Relaxed surfaces of CoO2H (Pbcn)

Miller indices refer to the conventional cell with roughly a = 4.1 Å, b = 5.4 Å, c = 4.9 Å. A slab's termination, or an adsorbate's site, needn't be the most stable one. Unless it was free, the lattice is the bulk crystal's, which may come from another functional.

A (110) slab (16 Co, 16 H and 32 O atoms), relaxed in r2SCAN+rVV10 with the first 24 atoms held:
64
Lattice="4.8587 0 0 0 6.7838 0 0 0 27.0746" pbc="T T F"
O 4.508 2.031 11.411
O 2.78 5.423 11.411
Co 3.644 0.346 11.469
Co 3.644 3.738 11.469
Co 1.215 1.501 12.342
Co 1.215 4.893 12.342
O 2.079 3.209 12.399
O 0.35 6.601 12.399
O 2.78 0.75 13.105
O 4.508 4.142 13.105
H 0 3.082 13.537
H 2.429 3.082 13.537
H 0 6.474 13.537
H 2.429 6.474 13.537
O 0.35 2.022 13.969
O 2.079 5.414 13.969
Co 3.644 1.27 14.732
O 2.78 2.955 14.675
Co 3.644 4.662 14.732
O 4.508 6.347 14.675
Co 1.215 2.425 15.606
Co 1.215 5.817 15.606
O 2.079 0.741 15.663
O 0.35 4.133 15.663
H 0.291 0.966 6.918
H 0.046 4.57 7.169
O 0.369 0.14 7.414
O 2.066 3.542 7.464
O 2.783 1.116 8.122
O 4.501 4.523 8.053
Co 3.507 2.794 8.219
Co 3.661 6.322 8.261
Co 1.223 0.603 9.04
Co 1.247 3.968 9.027
O 0.347 2.289 9.074
O 2.094 5.701 9.109
O 2.777 3.249 9.835
O 4.522 6.646 9.836
H 0.036 2.191 10.094
H 2.401 5.578 10.168
H 2.396 2.039 10.341
H 0.042 5.406 10.344
O 2.075 1.089 10.695
O 0.354 4.472 10.701
O 4.504 1.683 16.38
O 2.784 5.083 16.373
H 4.826 0.733 16.734
H 2.471 4.149 16.731
H 4.83 3.977 16.906
H 2.466 0.581 16.981
O 2.093 2.909 17.238
O 0.348 6.306 17.24
O 2.777 0.483 18.001
Co 3.652 2.168 18.034
O 4.523 3.854 17.965
Co 3.676 5.587 18.047
Co 1.231 3.234 18.813
Co 1.078 6.761 18.856
O 0.354 1.656 18.952
O 2.071 5.033 19.022
O 4.495 6.014 19.61
O 2.798 2.632 19.66
H 2.475 4.985 19.905
H 2.72 1.805 20.157

A (110) slab (16 Co, 16 H and 32 O atoms), relaxed in r2SCAN+rVV10 with the first 24 atoms held:
64
Lattice="4.8587 0 0 0 6.7838 0 0 0 26.201" pbc="T T F"
O 2.78 3.218 11.037
O 4.508 6.61 11.037
H 0 2.158 11.469
H 2.429 2.158 11.469
H 0 5.55 11.469
H 2.429 5.55 11.469
O 2.079 1.098 11.901
O 0.35 4.49 11.901
O 4.508 2.031 12.607
O 2.78 5.423 12.607
Co 3.644 0.346 12.664
Co 3.644 3.738 12.664
Co 1.215 1.501 13.537
Co 1.215 4.893 13.537
O 2.079 3.209 13.595
O 0.35 6.601 13.595
O 2.78 0.75 14.3
O 4.508 4.142 14.3
H 0 3.082 14.732
H 2.429 3.082 14.732
H 0 6.474 14.732
H 2.429 6.474 14.732
O 0.35 2.022 15.165
O 2.079 5.414 15.165
O 1.937 1.334 7.011
O 0.492 4.726 7.011
Co 1.173 3.005 7.234
Co 1.257 6.397 7.234
O 4.429 2.388 7.728
O 2.859 5.78 7.728
H 2.456 1.281 7.896
H 4.832 4.673 7.896
H 4.657 1.44 7.977
H 2.631 4.832 7.977
O 0.323 0.157 8.653
O 2.107 3.549 8.653
O 2.805 1.095 9.352
Co 3.633 2.803 9.416
O 4.483 4.487 9.352
Co 3.655 6.195 9.416
Co 1.225 0.59 10.259
O 0.355 2.297 10.331
Co 1.204 3.982 10.259
O 2.074 5.688 10.331
Co 3.634 1.258 15.942
O 2.784 2.943 15.87
Co 3.654 4.65 15.942
O 4.504 6.335 15.87
O 2.054 0.753 16.849
Co 1.204 2.436 16.785
O 0.376 4.145 16.849
Co 1.225 5.828 16.785
O 4.536 1.691 17.548
O 2.752 5.083 17.548
H 0.202 0.408 18.224
H 2.227 3.8 18.224
H 2.403 0.567 18.305
H 0.027 3.959 18.305
O 1.999 2.851 18.473
O 0.43 6.243 18.473
Co 3.602 2.234 18.967
Co 3.686 5.626 18.967
O 2.921 0.514 19.19
O 4.367 3.906 19.19

A (120) slab (20 Co, 20 H and 40 O atoms), relaxed in r2SCAN+rVV10 with the first 26 atoms held:
80
Lattice="4.8587 0 0 0 9.8105 0 0 0 25.3037" pbc="T T F"
Co 3.644 5.998 10.919
Co 1.215 3.598 10.999
O 2.78 7.606 11.426
H 0 1.492 11.523
H 2.429 1.492 11.523
O 2.78 2.636 11.469
O 2.079 0.349 11.578
O 2.079 5.189 11.621
Co 3.644 9.197 12.048
Co 1.215 6.797 12.128
O 4.508 0.994 12.554
O 4.508 5.834 12.597
O 0.35 3.547 12.707
H 0 4.691 12.652
H 2.429 4.691 12.652
O 0.35 8.388 12.749
Co 3.644 2.585 13.176
Co 1.215 0.185 13.256
O 2.78 4.193 13.683
O 2.78 9.033 13.725
O 2.079 6.746 13.835
H 0 7.89 13.78
H 2.429 7.89 13.78
O 2.079 1.776 13.878
Co 3.644 5.784 14.305
Co 1.215 3.384 14.384
H 2.173 8.111 6.848
O 2.728 4.651 6.987
O 2.022 7.173 7.029
H 3.397 3.954 7.205
Co 3.558 6.276 7.605
Co 1.137 3.917 7.794
H 0.148 1.425 8.017
O 4.445 7.839 8
O 4.538 2.949 8.058
O 0.316 5.498 8.147
O 0.396 0.47 8.182
Co 1.153 7.068 8.687
Co 3.717 9.419 8.743
O 2.82 1.175 9.099
O 2.738 6.077 9.231
O 2.068 3.754 9.34
H 2.443 5.036 9.266
O 2.075 8.625 9.338
H 4.796 4.836 9.417
Co 3.647 2.744 9.709
Co 1.247 0.437 9.855
O 4.496 4.405 10.297
H 2.38 8.175 10.271
O 0.339 6.951 10.433
H 0.027 7.996 10.419
O 4.536 9.263 10.366
O 0.354 1.996 10.48
O 4.51 7.384 14.821
H 4.819 1.43 14.898
O 4.511 2.444 14.875
O 0.339 0.111 14.954
H 2.485 1.193 15.033
O 0.356 4.973 15.017
Co 3.636 8.944 15.447
Co 1.215 6.63 15.583
H 0.054 4.547 15.9
O 2.784 0.754 15.963
H 2.4 4.367 16.037
O 2.787 5.626 15.961
O 2.083 3.319 16.095
O 2.071 8.187 16.187
Co 3.624 2.355 16.65
Co 1.192 9.714 16.558
O 4.502 8.879 17.127
O 4.511 3.902 17.199
O 0.338 6.42 17.248
H 4.732 7.915 17.291
O 0.34 1.514 17.37
Co 3.706 5.485 17.519
Co 1.336 3.183 17.779
H 1.427 5.472 18.033
H 4.813 1.138 18.181
O 2.743 2.192 18.217
O 2.111 4.784 18.301

A (111) slab (16 Co, 16 H and 32 O atoms), relaxed in r2SCAN+rVV10 with the first 26 atoms held:
64
Lattice="6.3521 0 0 2.6357 6.2508 0 0 0 24.8567" pbc="T T F"
O 5.4 0.213 10.52
Co 0.929 0.235 10.759
Co 2.247 3.36 10.759
O 2.81 0.016 10.859
H 6.352 2.342 11.074
H 7.67 5.467 11.074
O 3.542 4.667 11.288
Co 4.105 1.323 11.389
Co 5.423 4.449 11.389
O 7.304 4.471 11.628
O 5.45 2.584 11.823
O 2.76 2.329 12.265
H 1.858 1.558 12.428
H 3.176 4.684 12.428
O 0.956 0.788 12.592
O 4.618 0.532 13.034
O 5.4 4.897 13.229
Co 5.963 1.793 13.468
Co 7.281 4.919 13.468
O 2.81 4.7 13.568
H 3.716 0.775 13.783
H 5.034 3.9 13.783
O 7.258 3.1 13.998
Co 2.787 2.882 14.098
Co 4.105 6.007 14.098
O 4.668 2.904 14.337
H 6.917 4.411 6.851
O 6.172 3.886 7.171
O 3.663 3.653 7.599
O 1.765 1.912 7.745
H 1.445 1.022 8.046
H 2.829 3.921 8.105
O 5.449 1.536 8.162
Co 3.607 1.862 8.157
Co 4.906 4.897 8.152
O 6.2 6.25 8.537
Co 6.76 2.869 8.663
Co 8.066 6.044 8.763
O 3.595 6.001 8.922
O 8.053 4.167 9.121
O 5.411 3.873 9.575
H 4.559 3.175 9.721
H 3.127 0.007 9.805
O 3.595 2.359 9.915
O 0.903 2.094 10.327
O 2.814 1.024 14.519
O 6.464 0.759 14.956
H 8.143 6.189 15.144
H 6.896 3.105 15.216
O 7.298 5.48 15.28
O 4.622 5.206 15.714
O 2.798 3.393 15.966
Co 4.668 3.424 16.11
Co 3.281 0.16 16.178
O 6.551 3.129 16.289
Co 6.554 1.264 16.724
H 2.319 2.118 16.684
O 4.626 1.548 16.778
Co 7.774 4.517 16.753
H 3.522 5.432 16.98
O 1.994 1.233 17.063
O 2.673 5.771 17.355
O 6.413 5.364 17.585
H 4.384 1.447 17.715

A (021) slab (20 Co, 20 H and 40 O atoms), relaxed in r2SCAN+rVV10:
80
Lattice="4.0917 0 0 0 11.1222 0 0 0 25.8385" pbc="T T F"
H 0.569 1.074 6.646
O 1.089 0.668 7.351
O 1.095 3.445 7.403
O 0.991 6.24 7.434
O 0.895 8.964 7.388
H 1.839 8.971 7.694
H 0.164 3.458 7.776
Co 1.931 4.925 8.204
Co 0.035 10.378 8.212
Co 1.976 2.079 8.297
Co 0.089 7.533 8.28
O 3.065 3.49 8.821
O 3.049 9.024 8.819
O 3.043 0.628 9.021
O 3.074 6.175 9.059
H 2.202 0.08 9.319
H 3.906 5.602 9.348
O 0.976 4.962 9.746
O 1.052 10.531 9.711
O 1.024 2.118 9.865
O 0.993 7.674 9.871
Co 2.047 9.114 10.439
Co 4.063 3.548 10.452
Co 0.008 0.699 10.591
H 2.163 2.125 10.631
Co 2.024 6.267 10.609
H 3.952 7.696 10.633
O 3.027 2.146 11.24
O 3.085 7.716 11.248
O 3.022 4.846 11.391
O 3.086 10.408 11.372
H 1.913 4.187 11.76
H 0.104 9.745 11.754
O 1.027 3.643 12.072
O 0.986 9.205 12.066
O 0.98 0.78 12.227
O 1.041 6.346 12.248
Co 2.012 2.215 12.887
H 1.945 6.366 12.884
Co 4.085 7.777 12.913
Co 2.039 10.519 12.926
H 3.991 0.807 12.954
Co 4.058 4.959 12.952
O 3.086 0.828 13.591
O 3.026 6.394 13.612
O 3.072 3.531 13.766
O 3.032 9.091 13.772
H 3.959 2.987 14.078
H 2.15 8.551 14.085
O 0.976 2.328 14.447
O 1.04 7.888 14.467
O 0.981 5.027 14.598
O 1.039 10.58 14.59
Co 4.07 0.907 15.23
H 0.117 5.049 15.208
Co 2.053 6.474 15.247
H 1.906 10.6 15.206
Co 2.017 3.626 15.387
Co 0.001 9.182 15.4
O 3.07 5.056 15.973
O 3.039 10.622 15.968
O 3.021 2.212 16.092
O 3.097 7.765 16.127
H 1.86 1.572 16.49
H 0.156 7.094 16.52
O 1.028 0.999 16.779
O 0.997 6.546 16.818
O 1.019 3.684 17.017
O 1.003 9.272 17.02
Co 4.022 5.094 17.542
Co 3.977 2.249 17.634
Co 2.081 7.918 17.627
Co 2.134 10.762 17.558
H 2.21 3.716 18.063
H 3.885 9.325 18.145
O 3.036 0.934 18.404
O 3.141 3.728 18.436
O 3.135 6.505 18.488
O 2.94 9.332 18.451
H 2.615 6.1 19.193

A (101) slab (32 Co, 32 H and 64 O atoms), relaxed in r2SCAN+rVV10 with the first 44 atoms held:
128
Lattice="5.4109 0 0 0 12.7042 0 0 0 26.539" pbc="T T F"
O 0.585 3.542 11.118
O 0.585 9.894 11.118
O 3.29 3.592 11.178
O 3.29 9.944 11.178
H 0 1.318 11.705
H 2.705 4.494 11.705
H 0 7.67 11.705
H 2.705 10.846 11.705
O 2.12 5.396 12.232
O 2.12 11.748 12.232
O 4.826 5.446 12.291
O 4.826 11.798 12.291
Co 3.43 0.389 12.487
Co 4.687 3.565 12.487
Co 3.43 6.741 12.487
Co 4.687 9.917 12.487
O 2.12 1.734 12.742
O 4.826 1.684 12.683
O 4.826 8.036 12.683
O 2.12 8.086 12.742
H 2.705 2.636 13.269
H 0 5.812 13.269
H 2.705 8.988 13.269
H 0 12.164 13.269
O 3.29 3.538 13.797
O 3.29 9.89 13.797
O 0.585 3.588 13.856
O 0.585 9.94 13.856
Co 0.724 1.707 14.052
Co 1.981 4.883 14.052
Co 0.724 8.059 14.052
Co 1.981 11.235 14.052
O 0.585 6.178 14.248
O 0.585 12.53 14.248
O 3.29 6.228 14.307
O 3.29 12.58 14.307
H 2.705 0.778 14.834
H 0 3.954 14.834
H 2.705 7.13 14.834
H 0 10.306 14.834
O 2.12 1.68 15.361
O 4.826 1.729 15.421
O 2.12 8.032 15.361
O 4.826 8.082 15.421
H 3.08 10.232 7.022
H 5.406 0.681 7.208
O 0.807 10.862 7.342
O 0.659 4.627 7.383
O 3.403 10.988 7.532
H 5.307 11.156 7.542
O 3.213 4.595 7.586
H 5.15 4.952 7.557
Co 2.01 12.205 7.839
O 3.376 0.799 7.931
O 0.632 0.874 7.918
Co 1.961 5.891 7.879
Co 0.771 2.925 7.951
O 3.338 7.145 7.97
O 0.627 7.258 7.994
Co 0.792 9.053 7.984
H 2.927 1.652 8.152
H 2.881 7.954 8.296
O 2.136 2.768 9.099
O 4.775 2.791 9.071
O 2.161 9.138 9.114
O 4.782 9.123 9.096
Co 4.675 0.906 9.34
Co 3.412 4.132 9.33
Co 4.692 7.222 9.304
Co 3.451 10.48 9.375
O 2.097 5.428 9.626
O 4.809 5.4 9.573
O 2.121 11.782 9.615
O 4.83 11.765 9.562
H 2.768 0.122 10.201
H 2.76 6.452 10.21
H 0.04 3.255 10.279
H 0.049 9.582 10.277
O 3.305 0.921 10.655
O 0.58 0.963 10.708
O 0.581 7.312 10.716
O 3.299 7.259 10.664
Co 1.986 2.261 10.899
Co 0.694 5.435 10.896
Co 1.993 8.59 10.906
Co 0.702 11.785 10.887
Co 3.42 3.031 15.645
Co 4.712 6.192 15.646
Co 3.418 9.37 15.631
Co 4.714 12.537 15.642
O 4.835 4.307 15.829
O 4.826 10.664 15.823
O 2.125 4.376 15.883
O 2.098 10.699 15.872
H 5.372 2.014 16.233
H 5.363 8.393 16.279
H 2.629 11.491 16.315
H 2.687 5.229 16.379
O 3.292 6.188 16.923
O 3.299 12.543 16.909
O 0.579 6.213 16.972
O 0.591 12.575 16.967
Co 1.986 1.135 17.172
Co 0.759 4.387 17.194
Co 1.955 7.499 17.202
Co 0.705 10.734 17.235
O 0.594 8.846 17.437
O 3.252 8.843 17.412
O 0.699 2.499 17.483
O 3.273 2.498 17.463
H 2.538 3.691 18.337
H 2.486 9.937 18.284
O 4.759 10.717 18.546
Co 4.69 2.397 18.551
O 4.818 4.387 18.622
O 2.052 4.509 18.599
Co 4.601 8.874 18.577
O 2.063 10.784 18.575
Co 3.451 12.008 18.635
Co 3.389 5.84 18.713
H 0.162 0.308 19.027
O 2.048 0.587 18.994
H 0.192 6.831 19.018
O 2.101 7.055 18.956
O 4.662 0.662 19.135
O 4.673 7.117 19.194
H 0.051 4.589 19.324
H 2.375 1.312 19.541
